Relaxed structures from a DFT study of Mo(CH3C(CH2)(CH3)N)((CH3)3CN) adsorbed on Si-terminated Mo3Si(110)

They can include metastable forms and reference structures, such as a clean host or a free molecule. Learned potentials proposed many of the starting structures, and made any amorphous part.

A slab (C8H17Mo73N2Si36), relaxed in rev-vdW-DF2 with the first 48 atoms held:
136
Lattice="14.6733 0 0 -4.8911 13.8341 0 0 0 25" pbc="T T F"
Si 7.337 0 6
Si 3.261 1.153 6
Si -0.815 2.306 6
Si 9.782 3.459 6
Si 5.706 4.611 6
Si 1.63 5.764 6
Si -2.446 6.917 6
Si 8.152 8.07 6
Si 4.076 9.223 6
Si 0 10.376 6
Si -4.076 11.528 6
Si 6.522 12.681 6
Mo 0.815 0.288 6.865
Mo 9.782 0.865 6.865
Mo 7.337 2.594 6.865
Mo 1.63 3.17 6.865
Mo -0.815 4.9 6.865
Mo 8.152 5.476 6.865
Mo 5.706 7.205 6.865
Mo 0 7.782 6.865
Mo -2.446 9.511 6.865
Mo 6.521 10.087 6.865
Mo 4.076 11.817 6.865
Mo -1.63 12.393 6.865
Mo 5.299 0.576 7.729
Mo 12.635 0.576 7.729
Mo 4.484 2.882 7.729
Mo 11.82 2.882 7.729
Mo 3.668 5.188 7.729
Mo 11.005 5.188 7.729
Mo 2.853 7.493 7.729
Mo 10.19 7.493 7.729
Mo 2.038 9.799 7.729
Mo 9.375 9.799 7.729
Mo 1.223 12.105 7.729
Mo 8.559 12.105 7.729
Mo 8.152 0.288 8.594
Mo 2.446 0.865 8.594
Mo 0 2.594 8.594
Mo 8.967 3.17 8.594
Mo 6.522 4.9 8.594
Mo 0.815 5.476 8.594
Mo -1.63 7.205 8.594
Mo 7.337 7.782 8.594
Mo 4.891 9.511 8.594
Mo -0.815 10.087 8.594
Mo -3.261 11.817 8.594
Mo 5.706 12.393 8.594
Si 10.598 1.152 9.442
Si 6.528 2.292 9.428
Si 2.425 3.456 9.428
Si -1.634 4.62 9.415
Si 8.953 5.766 9.437
Si 4.891 6.926 9.447
Si 0.795 8.063 9.437
Si -3.248 9.226 9.436
Si 7.319 10.369 9.438
Si 3.274 11.532 9.438
Si -0.837 12.68 9.446
Si -4.884 13.829 9.433
Mo 10.694 3.79 10.318
Mo 4.861 4.305 10.286
Mo 11.312 6.594 10.325
Mo 9.056 8.391 10.321
Mo 3.156 8.901 10.308
Mo 0.908 10.695 10.319
Mo 9.686 11.203 10.323
Mo 7.426 12.992 10.318
Mo 1.531 13.518 10.319
Mo 4.143 1.478 10.357
Mo 12.959 1.987 10.36
Mo 2.513 6.052 10.357
Mo 1.19 1.704 11.122
Mo 0.351 4.032 11.094
Mo 7.771 4.049 11.145
Mo -0.443 6.341 11.133
Mo 8.574 1.731 11.155
Mo 6.937 6.333 11.183
Mo 6.111 8.639 11.163
Mo -1.231 8.655 11.165
Mo 5.29 10.944 11.164
Mo -2.037 10.954 11.171
Mo -2.877 13.254 11.185
Mo 4.487 13.254 11.157
Mo 5.906 2.057 12.047
Mo 3.148 3.722 11.982
Mo 11.336 1.406 12.097
Mo 12.295 4.352 12.108
Mo 9.71 6.028 12.119
Mo 4.164 6.639 12.079
Mo 1.563 8.283 12.101
Mo 10.669 8.958 12.11
Mo 8.07 10.633 12.114
Mo 2.5 11.256 12.116
Mo -0.104 12.96 12.11
Mo 9.027 13.554 12.098
Si 9.862 3.482 12.691
Si 12.148 6.893 12.693
Si 8.232 8.102 12.693
Si 3.988 9.172 12.685
Si 0.082 10.399 12.691
Si 10.505 11.485 12.7
Si 6.592 12.699 12.692
Si 2.371 13.786 12.691
Si 3.278 1.207 12.771
Si 13.813 2.264 12.793
Si 5.604 4.559 12.753
Si 1.623 5.702 12.759
Mo 1.124 3.393 13.817
N 3.14 2.664 13.891
H 6.052 2.245 14.072
C 5.566 3.271 14.254
C 4.189 2.997 14.931
H 6.289 3.661 14.993
H -0.431 6.6 15.02
H 12.511 4.756 15.07
H 3.657 5.114 15.064
N 0.438 4.068 15.291
H 4.635 0.899 15.358
C 3.79 4.244 15.725
C 4.306 1.804 15.892
C -0.107 6.31 16.031
C 12.852 4.456 16.074
H 0.959 6.562 16.139
H 12.692 3.373 16.181
H 2.852 4.07 16.267
C -0.337 4.807 16.259
H 3.327 1.598 16.351
H 4.58 4.481 16.453
H 5.03 2.018 16.692
H 12.238 4.985 16.818
H -0.683 6.895 16.765
C 0.133 4.398 17.667
H 0.015 3.315 17.811
H 1.19 4.66 17.816
H -0.464 4.922 18.429

A slab (C8H17Mo73N2Si36), relaxed in rev-vdW-DF2 with the first 48 atoms held:
136
Lattice="14.6733 0 0 -4.8911 13.8341 0 0 0 25" pbc="T T F"
Si 7.337 0 6
Si 3.261 1.153 6
Si -0.815 2.306 6
Si 9.782 3.459 6
Si 5.706 4.611 6
Si 1.63 5.764 6
Si -2.446 6.917 6
Si 8.152 8.07 6
Si 4.076 9.223 6
Si 0 10.376 6
Si -4.076 11.528 6
Si 6.522 12.681 6
Mo 0.815 0.288 6.865
Mo 9.782 0.865 6.865
Mo 7.337 2.594 6.865
Mo 1.63 3.17 6.865
Mo -0.815 4.9 6.865
Mo 8.152 5.476 6.865
Mo 5.706 7.205 6.865
Mo 0 7.782 6.865
Mo -2.446 9.511 6.865
Mo 6.521 10.087 6.865
Mo 4.076 11.817 6.865
Mo -1.63 12.393 6.865
Mo 5.299 0.576 7.729
Mo 12.635 0.576 7.729
Mo 4.484 2.882 7.729
Mo 11.82 2.882 7.729
Mo 3.668 5.188 7.729
Mo 11.005 5.188 7.729
Mo 2.853 7.493 7.729
Mo 10.19 7.493 7.729
Mo 2.038 9.799 7.729
Mo 9.375 9.799 7.729
Mo 1.223 12.105 7.729
Mo 8.559 12.105 7.729
Mo 8.152 0.288 8.594
Mo 2.446 0.865 8.594
Mo 0 2.594 8.594
Mo 8.967 3.17 8.594
Mo 6.522 4.9 8.594
Mo 0.815 5.476 8.594
Mo -1.63 7.205 8.594
Mo 7.337 7.782 8.594
Mo 4.891 9.511 8.594
Mo -0.815 10.087 8.594
Mo -3.261 11.817 8.594
Mo 5.706 12.393 8.594
Si 10.604 1.154 9.442
Si 6.529 2.296 9.421
Si 2.423 3.45 9.435
Si -1.621 4.617 9.425
Si 8.947 5.764 9.433
Si 4.894 6.923 9.45
Si 0.796 8.066 9.437
Si -3.249 9.226 9.436
Si 7.318 10.369 9.439
Si 3.275 11.531 9.437
Si -0.836 12.679 9.444
Si -4.883 13.83 9.432
Mo 4.143 1.479 10.348
Mo 10.699 3.788 10.319
Mo 4.851 4.307 10.277
Mo 11.31 6.589 10.309
Mo 9.056 8.389 10.32
Mo 3.162 8.895 10.306
Mo 0.908 10.696 10.319
Mo 9.685 11.203 10.322
Mo 7.426 12.997 10.32
Mo 1.533 13.52 10.315
Mo 12.972 1.995 10.371
Mo 2.503 6.056 10.36
Mo 1.186 1.683 11.124
Mo 8.578 1.732 11.149
Mo 0.385 4.046 11.133
Mo 7.767 4.05 11.14
Mo -0.425 6.334 11.137
Mo 6.934 6.331 11.191
Mo 6.111 8.637 11.165
Mo -1.227 8.651 11.159
Mo -2.04 10.947 11.169
Mo 5.291 10.942 11.166
Mo -2.878 13.242 11.179
Mo 4.491 13.256 11.155
Mo 5.91 2.055 12.032
Mo 3.103 3.71 12.026
Mo 11.33 1.405 12.104
Mo 12.298 4.355 12.11
Mo 9.711 6.027 12.114
Mo 4.116 6.621 12.095
Mo 1.557 8.318 12.098
Mo 10.668 8.958 12.109
Mo 8.07 10.632 12.112
Mo 2.507 11.262 12.109
Mo -0.101 12.953 12.105
Mo 9.024 13.556 12.1
Si 9.862 3.484 12.688
Si 5.589 4.548 12.742
Si 12.14 6.896 12.659
Si 8.231 8.102 12.694
Si 3.989 9.171 12.68
Si 0.075 10.406 12.695
Si 10.503 11.487 12.701
Si 6.59 12.698 12.693
Si 2.373 13.789 12.685
Si 3.298 1.18 12.753
Si 13.797 2.264 12.814
Si 1.62 5.833 12.912
Mo 1.215 3.374 13.722
N 3.185 2.629 13.9
H 6.134 2.224 14.033
C 5.611 3.232 14.227
N 1.028 5.126 14.477
H -0.63 7.303 14.757
C 4.259 2.914 14.926
H 6.336 3.64 14.954
H -1.584 5.809 15.007
H 3.724 5.011 15.14
H 4.73 0.803 15.261
C -0.82 6.468 15.449
C 0.465 5.685 15.729
H 1.741 7.451 15.655
C 4.406 1.685 15.836
C 3.882 4.126 15.773
H -0.601 3.847 16.2
H 3.44 1.449 16.309
H 2.968 3.928 16.347
C 1.489 6.643 16.359
H -1.22 6.88 16.388
H 4.691 4.346 16.487
H 5.145 1.874 16.628
H 2.416 6.128 16.64
C 0.134 4.52 16.673
H 1.031 3.939 16.932
H 1.059 7.099 17.264
H -0.305 4.895 17.61

A slab (C8H17Mo73N2Si36), relaxed in rev-vdW-DF2 with the first 48 atoms held:
136
Lattice="14.6733 0 0 -4.8911 13.8341 0 0 0 25" pbc="T T F"
Si 7.337 0 6
Si 3.261 1.153 6
Si -0.815 2.306 6
Si 9.782 3.459 6
Si 5.706 4.611 6
Si 1.63 5.764 6
Si -2.446 6.917 6
Si 8.152 8.07 6
Si 4.076 9.223 6
Si 0 10.376 6
Si -4.076 11.528 6
Si 6.522 12.681 6
Mo 0.815 0.288 6.865
Mo 9.782 0.865 6.865
Mo 7.337 2.594 6.865
Mo 1.63 3.17 6.865
Mo -0.815 4.9 6.865
Mo 8.152 5.476 6.865
Mo 5.706 7.205 6.865
Mo 0 7.782 6.865
Mo -2.446 9.511 6.865
Mo 6.521 10.087 6.865
Mo 4.076 11.817 6.865
Mo -1.63 12.393 6.865
Mo 5.299 0.576 7.729
Mo 12.635 0.576 7.729
Mo 4.484 2.882 7.729
Mo 11.82 2.882 7.729
Mo 3.668 5.188 7.729
Mo 11.005 5.188 7.729
Mo 2.853 7.493 7.729
Mo 10.19 7.493 7.729
Mo 2.038 9.799 7.729
Mo 9.375 9.799 7.729
Mo 1.223 12.105 7.729
Mo 8.559 12.105 7.729
Mo 8.152 0.288 8.594
Mo 2.446 0.865 8.594
Mo 0 2.594 8.594
Mo 8.967 3.17 8.594
Mo 6.522 4.9 8.594
Mo 0.815 5.476 8.594
Mo -1.63 7.205 8.594
Mo 7.337 7.782 8.594
Mo 4.891 9.511 8.594
Mo -0.815 10.087 8.594
Mo -3.261 11.817 8.594
Mo 5.706 12.393 8.594
Si 10.592 1.151 9.447
Si 6.526 2.298 9.449
Si 2.428 3.449 9.428
Si -1.628 4.618 9.433
Si 8.958 5.758 9.437
Si 4.887 6.931 9.426
Si 0.798 8.059 9.447
Si -3.245 9.229 9.435
Si 7.321 10.37 9.433
Si 3.276 11.532 9.439
Si -0.837 12.675 9.436
Si 9.782 13.823 9.417
Mo 10.677 3.786 10.319
Mo 4.855 4.316 10.286
Mo 11.322 6.596 10.326
Mo 9.07 8.393 10.315
Mo 3.166 8.893 10.32
Mo 0.905 10.702 10.319
Mo 9.678 11.204 10.322
Mo 7.43 12.996 10.322
Mo 1.531 13.504 10.306
Mo 4.126 1.482 10.358
Mo 12.954 1.985 10.358
Mo 2.522 6.066 10.356
Mo 1.175 1.696 11.091
Mo 0.363 4.034 11.123
Mo 6.957 6.348 11.144
Mo -2.882 13.235 11.134
Mo 8.553 1.734 11.164
Mo 7.744 4.048 11.183
Mo -0.428 6.33 11.183
Mo -1.221 8.646 11.173
Mo 6.125 8.654 11.154
Mo -2.039 10.941 11.165
Mo 5.301 10.956 11.16
Mo 4.476 13.259 11.163
Mo 3.157 3.693 11.981
Mo 4.257 6.725 12.048
Mo 11.33 1.416 12.1
Mo 5.78 2.065 12.078
Mo 12.282 4.356 12.099
Mo 9.706 6.03 12.119
Mo 1.542 8.3 12.111
Mo 10.668 8.963 12.11
Mo 8.073 10.637 12.112
Mo 2.498 11.263 12.115
Mo -0.098 12.986 12.101
Mo 9.033 13.564 12.111
Si 9.86 3.487 12.697
Si 12.133 6.894 12.704
Si 8.228 8.101 12.684
Si 3.986 9.213 12.692
Si 0.078 10.41 12.693
Si 10.517 11.498 12.691
Si 6.593 12.713 12.697
Si 2.347 13.819 12.684
Si 3.21 1.196 12.764
Si 13.794 2.306 12.789
Si 5.592 4.586 12.752
Si 1.677 5.734 12.769
Mo 1.37 2.683 13.814
N 2.484 4.514 13.889
H 4.486 6.667 14.072
C 4.752 5.563 14.254
C 3.509 4.912 14.93
H 5.559 5.713 14.994
H 9.505 13.356 15.027
H 4.423 2.929 15.061
H -2.658 13.097 15.155
N 1.228 1.749 15.298
H 2.538 6.824 15.358
C 3.979 3.689 15.723
C 2.85 5.912 15.891
C 14.386 0 16.021
H 13.553 0.717 16.049
C -2.672 13.549 16.159
H 3.18 0.224 16.324
C 1.051 0.708 16.282
H 3.139 3.234 16.263
H 1.959 5.457 16.349
H 4.742 3.999 16.453
H 3.547 6.199 16.693
H 9.32 13.051 16.775
H -2.78 12.746 16.904
C 1.039 1.362 17.676
H 0.229 2.102 17.744
H 1.994 1.868 17.876
H 0.883 0.596 18.45

A slab (C8H17Mo73N2Si36), relaxed in rev-vdW-DF2 with the first 48 atoms held:
136
Lattice="14.6733 0 0 -4.8911 13.8341 0 0 0 25" pbc="T T F"
Si 7.337 0 6
Si 3.261 1.153 6
Si -0.815 2.306 6
Si 9.782 3.459 6
Si 5.706 4.611 6
Si 1.63 5.764 6
Si -2.446 6.917 6
Si 8.152 8.07 6
Si 4.076 9.223 6
Si 0 10.376 6
Si -4.076 11.528 6
Si 6.522 12.681 6
Mo 0.815 0.288 6.865
Mo 9.782 0.865 6.865
Mo 7.337 2.594 6.865
Mo 1.63 3.17 6.865
Mo -0.815 4.9 6.865
Mo 8.152 5.476 6.865
Mo 5.706 7.205 6.865
Mo 0 7.782 6.865
Mo -2.446 9.511 6.865
Mo 6.521 10.087 6.865
Mo 4.076 11.817 6.865
Mo -1.63 12.393 6.865
Mo 5.299 0.576 7.729
Mo 12.635 0.576 7.729
Mo 4.484 2.882 7.729
Mo 11.82 2.882 7.729
Mo 3.668 5.188 7.729
Mo 11.005 5.188 7.729
Mo 2.853 7.493 7.729
Mo 10.19 7.493 7.729
Mo 2.038 9.799 7.729
Mo 9.375 9.799 7.729
Mo 1.223 12.105 7.729
Mo 8.559 12.105 7.729
Mo 8.152 0.288 8.594
Mo 2.446 0.865 8.594
Mo 0 2.594 8.594
Mo 8.967 3.17 8.594
Mo 6.522 4.9 8.594
Mo 0.815 5.476 8.594
Mo -1.63 7.205 8.594
Mo 7.337 7.782 8.594
Mo 4.891 9.511 8.594
Mo -0.815 10.087 8.594
Mo -3.261 11.817 8.594
Mo 5.706 12.393 8.594
Si 10.597 1.151 9.439
Si 6.518 2.304 9.444
Si 2.437 3.469 9.424
Si -1.606 4.61 9.447
Si 8.949 5.757 9.434
Si 4.905 6.923 9.433
Si 0.799 8.067 9.435
Si -3.245 9.232 9.437
Si 7.334 10.38 9.444
Si 3.278 11.536 9.434
Si -0.827 12.679 9.43
Si -4.887 13.826 9.458
Mo 10.684 3.784 10.299
Mo 4.792 4.297 10.316
Mo 2.545 6.097 10.314
Mo 11.317 6.591 10.311
Mo 9.056 8.384 10.294
Mo 3.162 8.906 10.316
Mo 0.912 10.701 10.319
Mo 7.43 13.006 10.301
Mo 1.54 13.509 10.316
Mo 4.148 1.475 10.362
Mo 12.987 1.951 10.354
Mo 9.702 11.248 10.356
Mo 1.23 1.731 11.064
Mo -2.023 10.962 11.139
Mo -2.829 13.267 11.137
Mo 8.557 1.727 11.156
Mo 7.732 4.034 11.157
Mo 0.435 4.051 11.167
Mo -0.404 6.348 11.162
Mo 6.922 6.343 11.16
Mo -1.221 8.649 11.159
Mo 6.106 8.645 11.158
Mo 5.288 10.954 11.163
Mo 4.487 13.255 11.159
Mo 11.311 1.399 12.069
Mo 5.789 2.047 12.092
Mo 3.183 3.729 12.106
Mo 12.26 4.361 12.094
Mo 9.695 6.024 12.095
Mo 4.147 6.659 12.111
Mo 1.558 8.343 12.11
Mo 10.665 8.931 12.055
Mo 8.051 10.636 12.052
Mo 2.517 11.269 12.109
Mo -0.071 12.954 12.104
Mo 9.18 13.638 12.314
Si 13.749 2.402 12.732
Si 9.848 3.486 12.674
Si 5.621 4.583 12.694
Si 1.716 5.811 12.682
Si 12.147 6.888 12.684
Si 8.232 8.109 12.676
Si 3.997 9.197 12.688
Si 0.07 10.414 12.69
Si 6.653 12.732 12.681
Si 2.369 13.807 12.687
Si 3.328 1.184 12.814
Si 10.611 11.421 12.799
Mo 1.029 1.528 13.927
N -4.706 13.636 14.205
C -3.67 11.535 14.673
H -2.608 11.825 14.747
H 8.28 11.488 14.851
H 0.404 5.126 15.186
H 10.874 10.564 15.179
C 10.101 12.624 15.284
N 1.089 2.513 15.391
H 2.133 4.995 15.625
C 8.734 12.054 15.678
C 1.105 4.877 15.997
H 8.042 12.865 15.954
H 13.393 3.505 16.133
H -2.943 13.686 16.275
C 0.87 3.437 16.477
H 8.847 11.376 16.537
C -3.91 13.228 16.527
H 0.949 5.587 16.824
H 0.339 0.167 16.974
C -0.585 3.276 16.954
H 2.892 3.169 17.243
H -0.774 2.247 17.291
H -3.742 12.437 17.273
C 1.857 3.088 17.605
H -0.787 3.963 17.79
H 1.693 2.063 17.963
H 1.723 3.781 18.449
